Relaxed structures: P-31m Ta2N(0001) on R-3c LaAlO3(0001)

2 cells of Ta2N(0001) on 2 of LaAlO3(0001), with [11-20] along [2-1-10]; the film is strained by +1.3% and +1.3% in the plane and −1.4% along its normal. The learned potential PET-MAD placed the film on the substrate, for up to three pairs of terminations. DFT then relaxed up to 6 Å on each side of the interface, with the rest of the substrate held and the rest of the film rigid, and the same atoms of each slab alone.

The interface (18 Al, 18 La, 18 N, 54 O and 36 Ta atoms), relaxed in r2SCAN+rVV10:
144
Lattice="-2.6748 4.6329 0 -8.0244 -4.6329 0 0 0 48" pbc="T T F"
O -5.95 2.6 6.553
La -5.327 -2.929 6.814
O -6.594 -0.942 6.978
O -9.304 -0.268 7.117
Al -8.057 -1.295 7.994
Al -5.385 3.041 8.092
O -2.523 -0.035 8.89
O -4.114 2.171 8.947
O -6.782 -2.535 8.952
O -9.333 -2.216 8.977
O -4.148 -2.184 9.014
La -10.658 -0.005 8.971
La -5.385 -0.006 9.058
O -7.773 -0.012 9.226
Al -2.652 1.532 9.945
Al -5.378 -3.07 10.137
O -5.556 -1.486 11.14
O -3.944 0.643 11.13
O -2.798 3.088 11.13
La -8.071 -1.582 11.187
La -2.634 -1.514 11.229
O -9.307 0.681 11.215
O -1.303 0.866 11.17
O -6.605 1.007 11.243
Al -5.362 0.017 12.26
Al 0 0.002 12.251
O -7.874 -3.089 13.349
La -5.35 -3.089 13.349
O -9.437 -0.902 13.349
O -4.087 -0.902 13.349
O -6.762 -0.642 13.349
O -1.413 -0.642 13.349
O -5.199 1.544 13.349
La -2.675 1.544 13.349
Al -8.024 -1.544 14.438
Al -2.675 -1.544 14.438
O -6.612 -2.186 15.527
O -8.175 0 15.527
La -5.35 0 15.527
O -2.825 0 15.527
La 0 0 15.527
O -6.612 2.186 15.527
O -1.262 2.186 15.527
O -3.937 2.447 15.527
Al -5.35 -3.089 16.616
Al -2.675 1.544 16.616
O -6.762 -3.73 17.705
La -8.024 -1.544 17.705
O -5.199 -1.544 17.705
La -2.675 -1.544 17.705
O -6.762 0.642 17.705
O -1.413 0.642 17.705
O -4.087 0.902 17.705
O -2.524 3.089 17.705
Al -5.35 0 18.794
Al 0 0 18.794
O -8.175 -3.089 19.883
La -5.35 -3.089 19.883
O -6.612 -0.902 19.883
O -9.287 -0.642 19.883
O -3.937 -0.642 19.883
O -5.5 1.544 19.883
La -2.675 1.544 19.883
O -3.937 3.73 19.883
Al -8.022 -1.539 20.971
Al -5.343 3.079 20.976
O -6.727 -2.42 22.043
La -8.011 -4.609 22.061
O -4.062 -2.196 22.091
O -7.892 0 22.064
La -5.359 -0.017 22.058
O -2.52 -0.031 22.114
O -4.087 2.149 22.055
O -1.415 2.446 22.055
Al -2.663 1.55 23.127
Al -8.018 1.53 23.214
La -7.918 -1.52 24.229
O -5.429 -1.532 24.248
O -9.345 0.682 24.17
O -6.558 0.835 24.174
La -5.446 3.019 24.225
O -2.945 3.126 24.2
O -3.949 0.639 24.299
O -1.217 0.98 24.252
Al -10.527 -0.066 25.257
Al -5.438 -0.08 25.365
O -9.209 -1.105 26.152
La -2.654 1.567 26.188
O -0.941 -0.012 26.632
O -4.849 2.259 27.346
Ta -8.491 -1.045 28.062
Ta -5.764 0.372 28.124
Ta -5.789 -2.648 28.416
Ta -8.388 -3.939 28.477
Ta -3.236 -1.103 28.462
Ta -3.232 2.055 28.755
N -7.553 0.357 29.499
N -2.227 0.43 29.654
Ta -6.67 -1.191 30.658
Ta -6.647 1.92 30.717
Ta -9.328 0.353 30.75
Ta -4.032 0.41 30.846
Ta -4.024 3.559 30.846
Ta -1.314 1.945 30.89
N -7.522 -2.702 32.008
N -4.919 -1.179 31.991
N -4.915 1.954 32.043
N -2.215 3.513 32.056
Ta -5.771 -2.701 33.229
Ta -8.437 -1.151 33.267
Ta -3.117 -1.156 33.265
Ta -5.787 0.383 33.258
Ta -0.414 0.392 33.283
Ta -3.104 1.938 33.265
N -7.568 0.4 34.459
N -2.218 0.4 34.459
Ta -6.675 -1.15 35.655
Ta -9.353 0.399 35.656
Ta -4.004 0.399 35.656
Ta -6.675 1.949 35.657
Ta -1.325 1.949 35.657
Ta -4 3.483 35.655
N -7.566 -2.689 36.889
N -4.892 -1.144 36.889
N -4.891 1.944 36.889
N -2.217 3.489 36.889
Ta -5.786 -2.684 38.109
Ta -8.461 -1.143 38.11
Ta -3.111 -1.143 38.11
Ta -5.78 0.403 38.108
Ta -0.431 0.403 38.108
Ta -3.111 1.949 38.109
N -7.564 0.402 39.289
N -2.215 0.402 39.289
Ta -6.649 -1.184 40.49
Ta -9.395 0.403 40.491
Ta -4.046 0.403 40.491
Ta -6.654 1.983 40.489
Ta -1.304 1.983 40.489
Ta -3.974 3.449 40.49
N -7.568 -2.685 41.397
N -4.891 -1.139 41.4
N -4.893 1.948 41.397
N -2.216 3.493 41.4

The strained slab of P-31m Ta2N(0001) alone (18 N and 36 Ta atoms), relaxed in r2SCAN+rVV10:
54
Lattice="-2.6748 4.6329 0 -8.0244 -4.6329 0 0 0 25.92" pbc="T T F"
Ta -5.851 -2.489 6.48
Ta -8.528 -1.086 6.461
Ta -3.178 -1.085 6.461
Ta -5.732 0.526 6.46
Ta -0.382 0.526 6.46
Ta -3.176 2.144 6.48
N -7.59 0.52 7.581
N -2.241 0.52 7.581
Ta -6.705 -1.014 8.805
Ta -9.358 0.516 8.808
Ta -4.009 0.516 8.808
Ta -6.703 2.049 8.808
Ta -1.354 2.049 8.808
Ta -4.03 3.619 8.805
N -7.591 -2.57 10.029
N -4.914 -1.025 10.028
N -4.916 2.063 10.029
N -2.239 3.608 10.028
Ta -5.802 -2.578 11.263
Ta -8.479 -1.02 11.264
Ta -3.129 -1.021 11.264
Ta -5.812 0.519 11.265
Ta -0.462 0.519 11.265
Ta -3.127 2.054 11.263
N -7.587 0.514 12.469
N -2.237 0.514 12.469
Ta -6.694 -1.036 13.665
Ta -9.373 0.513 13.665
Ta -4.023 0.513 13.665
Ta -6.694 2.063 13.666
Ta -1.344 2.063 13.666
Ta -4.02 3.597 13.665
N -7.585 -2.575 14.898
N -4.911 -1.03 14.899
N -4.911 2.058 14.898
N -2.237 3.603 14.899
Ta -5.805 -2.571 16.119
Ta -8.48 -1.03 16.119
Ta -3.131 -1.03 16.119
Ta -5.8 0.516 16.117
Ta -0.45 0.516 16.117
Ta -3.13 2.062 16.119
N -7.584 0.515 17.298
N -2.234 0.515 17.298
Ta -6.668 -1.07 18.5
Ta -9.415 0.516 18.5
Ta -4.065 0.516 18.5
Ta -6.673 2.097 18.499
Ta -1.323 2.097 18.499
Ta -3.993 3.562 18.5
N -7.587 -2.571 19.406
N -4.91 -1.026 19.409
N -4.913 2.062 19.406
N -2.235 3.607 19.409

The interface (18 Al, 18 La, 18 N, 54 O and 36 Ta atoms), relaxed in r2SCAN+rVV10:
144
Lattice="-2.6748 4.6329 0 -8.0244 -4.6329 0 0 0 48" pbc="T T F"
O -5.95 2.6 6.617
La -5.327 -2.929 6.879
O -6.594 -0.942 7.042
O -9.304 -0.268 7.181
Al -8.057 -1.295 8.059
Al -5.385 3.041 8.156
O -6.782 -2.535 9.016
O -9.333 -2.216 9.041
La -10.658 -0.005 9.035
O -2.523 -0.035 8.954
O -4.114 2.171 9.011
O -4.148 -2.184 9.079
La -5.385 -0.006 9.122
O -7.773 -0.012 9.29
Al -2.652 1.532 10.009
Al -5.378 -3.07 10.202
O -5.556 -1.486 11.204
O -3.944 0.643 11.194
O -1.303 0.866 11.234
O -2.798 3.088 11.195
La -8.071 -1.582 11.251
La -2.634 -1.514 11.293
O -9.307 0.681 11.279
O -6.605 1.007 11.307
Al -5.362 0.017 12.324
Al 0 0.002 12.315
O -7.874 -3.089 13.414
La -5.35 -3.089 13.414
O -9.437 -0.902 13.414
O -4.087 -0.902 13.414
O -6.762 -0.642 13.414
O -1.413 -0.642 13.414
O -5.199 1.544 13.414
La -2.675 1.544 13.414
Al -8.024 -1.544 14.502
Al -2.675 -1.544 14.502
O -6.612 -2.186 15.591
O -8.175 0 15.591
La -5.35 0 15.591
O -2.825 0 15.591
La 0 0 15.591
O -6.612 2.186 15.591
O -1.262 2.186 15.591
O -3.937 2.447 15.591
Al -5.35 -3.089 16.68
Al -2.675 1.544 16.68
O -6.762 -3.73 17.769
La -8.024 -1.544 17.769
O -5.199 -1.544 17.769
La -2.675 -1.544 17.769
O -6.762 0.642 17.769
O -1.413 0.642 17.769
O -4.087 0.902 17.769
O -2.524 3.089 17.769
Al -5.35 0 18.858
Al 0 0 18.858
O -8.175 -3.089 19.947
La -5.35 -3.089 19.947
O -6.612 -0.902 19.947
O -9.287 -0.642 19.947
O -3.937 -0.642 19.947
O -5.5 1.544 19.947
La -2.675 1.544 19.947
O -3.937 3.73 19.947
Al -2.667 -1.53 21.039
Al -8.019 -1.516 21.05
La -8.003 -4.606 22.127
O -6.713 -2.321 22.138
La -5.383 -0.018 22.109
O -2.524 0.039 22.072
O -7.903 0.074 22.055
O -9.396 -2.174 22.199
O -4.045 -2.166 22.193
O -4.075 2.224 22.168
Al -2.667 1.524 23.17
Al -5.368 -3.072 23.272
O -9.396 0.676 24.122
O -6.661 0.76 24.246
O -3.934 0.557 24.287
O -1.337 0.787 24.325
La -5.427 3.03 24.29
La -7.951 -1.482 24.395
O -5.432 -1.532 24.415
O -2.841 3.137 24.383
Al -7.883 -4.49 25.372
Al -5.454 0.033 25.369
La -2.629 1.627 26.18
O -5.08 1.581 26.262
O -8.049 -2.971 26.371
O -9.224 -0.58 26.423
N -6.343 -0.585 27.084
N -1.174 -0.5 27.352
Ta -8.123 -0.373 28.038
Ta -5.394 1.056 28.189
Ta -8.315 -3.51 28.316
Ta -5.433 -1.929 28.347
Ta -2.837 -0.52 28.571
Ta -2.873 2.716 28.661
N -6.431 -3.535 29.436
N -3.784 1.06 29.699
Ta -7.349 -2.007 30.684
Ta -9.97 -0.447 30.707
Ta -7.345 1.059 30.709
Ta -4.715 -0.493 30.781
Ta -1.974 1.04 30.846
Ta -4.693 2.588 30.812
N -9.108 -1.997 31.995
N -3.818 -2.033 32.007
N -6.482 -0.484 31.988
N -1.071 -0.492 32.009
Ta -8.246 -3.569 33.24
Ta -5.567 -2.022 33.239
Ta -8.243 -0.483 33.239
Ta -2.893 -0.483 33.239
Ta -5.571 1.064 33.24
Ta -2.892 2.611 33.239
N -6.46 -3.569 34.437
N -3.785 1.064 34.437
Ta -7.353 -2.019 35.633
Ta -10.028 -0.485 35.635
Ta -4.678 -0.485 35.635
Ta -7.349 1.065 35.634
Ta -2 1.065 35.634
Ta -4.678 2.614 35.633
N -9.136 -2.025 36.862
N -3.786 -2.025 36.862
N -6.462 -0.48 36.864
N -1.112 -0.48 36.864
Ta -8.253 -3.568 38.092
Ta -5.562 -2.02 38.095
Ta -8.243 -0.491 38.094
Ta -2.893 -0.491 38.094
Ta -5.578 1.064 38.092
Ta -2.887 2.613 38.095
N -6.463 -3.57 39.257
N -3.788 1.063 39.257
Ta -7.401 -1.992 40.431
Ta -10.03 -0.534 40.431
Ta -4.681 -0.534 40.431
Ta -7.309 1.093 40.43
Ta -1.959 1.093 40.43
Ta -4.726 2.641 40.431
N -9.139 -2.027 41.38
N -3.789 -2.027 41.38

The strained slab of P-31m Ta2N(0001) alone (18 N and 36 Ta atoms), relaxed in r2SCAN+rVV10:
54
Lattice="-2.6748 4.6329 0 -8.0244 -4.6329 0 0 0 28" pbc="T T F"
N -6.528 -0.454 7.021
N -1.178 -0.454 7.021
Ta -8.361 -3.573 7.984
Ta -5.658 -1.942 7.979
Ta -8.261 -0.467 7.984
Ta -2.911 -0.467 7.984
Ta -5.686 1.06 7.984
Ta -2.983 2.69 7.979
N -6.534 -3.541 9.186
N -3.859 1.092 9.186
Ta -7.419 -1.991 10.329
Ta -10.105 -0.451 10.325
Ta -4.756 -0.451 10.325
Ta -7.42 1.089 10.326
Ta -2.071 1.089 10.326
Ta -4.745 2.642 10.329
N -9.209 -1.995 11.572
N -3.859 -1.995 11.572
N -6.534 -0.45 11.561
N -1.184 -0.45 11.561
Ta -8.322 -3.537 12.805
Ta -5.643 -1.989 12.803
Ta -8.319 -0.45 12.804
Ta -2.969 -0.45 12.804
Ta -5.648 1.096 12.805
Ta -2.968 2.644 12.803
N -6.536 -3.536 14.002
N -3.862 1.096 14.002
Ta -7.429 -1.987 15.198
Ta -10.104 -0.452 15.2
Ta -4.755 -0.452 15.2
Ta -7.426 1.097 15.199
Ta -2.076 1.097 15.199
Ta -4.754 2.646 15.198
N -9.212 -1.992 16.427
N -3.862 -1.992 16.427
N -6.538 -0.447 16.429
N -1.189 -0.447 16.429
Ta -8.329 -3.536 17.657
Ta -5.638 -1.987 17.66
Ta -8.319 -0.458 17.659
Ta -2.97 -0.458 17.659
Ta -5.654 1.097 17.657
Ta -2.963 2.645 17.66
N -6.54 -3.537 18.821
N -3.865 1.096 18.821
Ta -7.478 -1.959 19.995
Ta -10.107 -0.502 19.995
Ta -4.757 -0.502 19.995
Ta -7.385 1.126 19.994
Ta -2.035 1.126 19.994
Ta -4.803 2.674 19.995
N -9.215 -1.994 20.945
N -3.865 -1.994 20.945

The interface (18 Al, 18 La, 18 N, 54 O and 36 Ta atoms), relaxed in r2SCAN+rVV10:
144
Lattice="-2.6748 4.6329 0 -8.0244 -4.6329 0 0 0 48" pbc="T T F"
O -5.95 2.6 6.598
La -5.327 -2.929 6.859
O -6.594 -0.942 7.023
O -9.304 -0.268 7.162
Al -8.057 -1.295 8.04
Al -5.385 3.041 8.137
O -2.523 -0.035 8.935
O -6.782 -2.535 8.997
O -9.333 -2.216 9.022
La -10.658 -0.005 9.016
O -4.114 2.171 8.992
O -4.148 -2.184 9.059
La -5.385 -0.006 9.103
O -7.773 -0.012 9.271
Al -2.652 1.532 9.99
Al -5.378 -3.07 10.183
La -8.071 -1.582 11.232
O -5.556 -1.486 11.185
O -3.944 0.643 11.175
O -1.303 0.866 11.215
O -2.798 3.088 11.176
La -2.634 -1.514 11.274
O -9.307 0.681 11.26
O -6.605 1.007 11.288
Al -5.362 0.017 12.305
Al 0 0.002 12.296
O -7.874 -3.089 13.394
La -5.35 -3.089 13.394
O -9.437 -0.902 13.394
O -4.087 -0.902 13.394
O -6.762 -0.642 13.394
O -1.413 -0.642 13.394
O -5.199 1.544 13.394
La -2.675 1.544 13.394
Al -8.024 -1.544 14.483
Al -2.675 -1.544 14.483
O -6.612 -2.186 15.572
O -8.175 0 15.572
La -5.35 0 15.572
O -2.825 0 15.572
La 0 0 15.572
O -6.612 2.186 15.572
O -1.262 2.186 15.572
O -3.937 2.447 15.572
Al -5.35 -3.089 16.661
Al -2.675 1.544 16.661
O -6.762 -3.73 17.75
La -8.024 -1.544 17.75
O -5.199 -1.544 17.75
La -2.675 -1.544 17.75
O -6.762 0.642 17.75
O -1.413 0.642 17.75
O -4.087 0.902 17.75
O -2.524 3.089 17.75
Al -5.35 0 18.839
Al 0 0 18.839
O -8.175 -3.089 19.928
La -5.35 -3.089 19.928
O -6.612 -0.902 19.928
O -9.287 -0.642 19.928
O -3.937 -0.642 19.928
O -5.5 1.544 19.928
La -2.675 1.544 19.928
O -3.937 3.73 19.928
Al -8.027 -1.552 21.03
Al -5.344 3.06 21.026
O -4.107 2.055 22.044
O -1.404 2.378 22.03
La -7.977 -4.582 22.079
O -6.722 -2.402 22.114
O -4.099 -2.224 22.144
La -5.392 -0.038 22.072
O -2.508 -0.073 22.182
O -7.911 -0.015 22.175
Al -2.65 1.54 23.143
Al -5.379 -3.08 23.344
O -2.884 3.137 23.981
La -5.331 3.086 24.233
La -8.054 -1.502 24.342
O -9.408 0.705 24.285
O -1.227 1.038 24.326
O -5.469 -1.506 24.398
O -3.926 0.697 24.383
O -6.611 0.882 24.407
Al -2.691 4.416 25.225
Al -5.338 0.015 25.271
O -1.539 -0.754 26.085
O -9.472 -1.175 26.162
La -2.685 1.503 26.43
O -4.853 0.232 26.927
N -7.112 0.709 28.429
N -6.986 -2.352 28.518
N -4.093 2.299 28.507
N -1.675 0.712 28.585
Ta -5.224 0.696 28.971
Ta -5.213 -2.4 29.418
Ta -7.899 -3.808 29.478
Ta -2.413 -0.902 29.484
Ta -7.869 -0.801 29.45
Ta -2.489 2.245 29.656
N -4.325 -0.718 30.566
N -9.659 -0.735 30.759
Ta -6.099 -0.706 31.783
Ta -3.466 0.796 31.828
Ta -6.109 2.343 31.837
Ta -8.754 -2.276 31.909
Ta -8.768 0.825 31.863
Ta -3.452 3.906 31.883
N -6.961 -2.256 33.094
N -6.986 0.809 33.091
N -1.671 0.81 33.102
N -4.332 2.356 33.096
Ta -7.887 -3.812 34.337
Ta -5.213 -2.273 34.337
Ta -7.883 -0.726 34.339
Ta -2.534 -0.726 34.339
Ta -5.212 0.821 34.337
Ta -2.538 2.36 34.337
N -9.669 -0.726 35.536
N -4.32 -0.726 35.536
Ta -8.777 -2.276 36.732
Ta -6.105 -0.727 36.733
Ta -8.776 0.823 36.733
Ta -3.427 0.823 36.733
Ta -6.102 2.357 36.732
Ta -3.431 3.906 36.733
N -6.994 -2.269 37.959
N -6.993 0.817 37.959
N -1.643 0.817 37.959
N -4.319 2.364 37.959
Ta -7.887 -3.81 39.185
Ta -5.213 -2.273 39.187
Ta -7.883 -0.725 39.186
Ta -2.534 -0.725 39.186
Ta -5.212 0.823 39.185
Ta -2.538 2.36 39.187
N -9.669 -0.727 40.376
N -4.319 -0.727 40.376
Ta -8.739 -2.335 41.493
Ta -6.17 -0.73 41.495
Ta -8.742 0.879 41.496
Ta -3.393 0.879 41.496
Ta -6.064 2.298 41.493
Ta -3.496 3.903 41.495

The strained slab of P-31m Ta2N(0001) alone (18 N and 36 Ta atoms), relaxed in r2SCAN+rVV10:
54
Lattice="-2.6748 4.6329 0 -8.0244 -4.6329 0 0 0 25.92" pbc="T T F"
N -7.014 -2.256 6.456
N -7.018 0.831 6.46
N -1.669 0.831 6.459
N -4.339 2.377 6.455
Ta -7.935 -3.752 7.358
Ta -5.259 -2.301 7.359
Ta -7.856 -0.713 7.359
Ta -2.506 -0.714 7.359
Ta -5.26 0.881 7.358
Ta -2.584 2.332 7.358
N -9.693 -0.708 8.602
N -4.343 -0.708 8.602
Ta -8.798 -2.258 9.769
Ta -6.134 -0.708 9.768
Ta -8.798 0.842 9.768
Ta -3.448 0.842 9.768
Ta -6.123 2.374 9.768
Ta -3.459 3.925 9.768
N -7.018 -2.254 11.011
N -7.017 0.834 11.011
N -1.667 0.834 11.011
N -4.343 2.379 11.011
Ta -7.909 -3.798 12.252
Ta -5.235 -2.259 12.252
Ta -7.905 -0.712 12.253
Ta -2.556 -0.712 12.253
Ta -5.234 0.835 12.252
Ta -2.56 2.374 12.252
N -9.691 -0.712 13.45
N -4.341 -0.712 13.45
Ta -8.799 -2.262 14.646
Ta -6.127 -0.713 14.647
Ta -8.798 0.837 14.648
Ta -3.449 0.837 14.648
Ta -6.124 2.371 14.646
Ta -3.453 3.92 14.647
N -7.016 -2.255 15.873
N -7.015 0.831 15.873
N -1.665 0.831 15.873
N -4.341 2.378 15.873
Ta -7.909 -3.796 17.1
Ta -5.235 -2.259 17.101
Ta -7.905 -0.711 17.1
Ta -2.556 -0.711 17.1
Ta -5.234 0.837 17.1
Ta -2.56 2.374 17.101
N -9.691 -0.713 18.29
N -4.341 -0.713 18.29
Ta -8.761 -2.321 19.408
Ta -6.192 -0.716 19.409
Ta -8.764 0.893 19.41
Ta -3.415 0.893 19.41
Ta -6.086 2.312 19.408
Ta -3.518 3.917 19.409
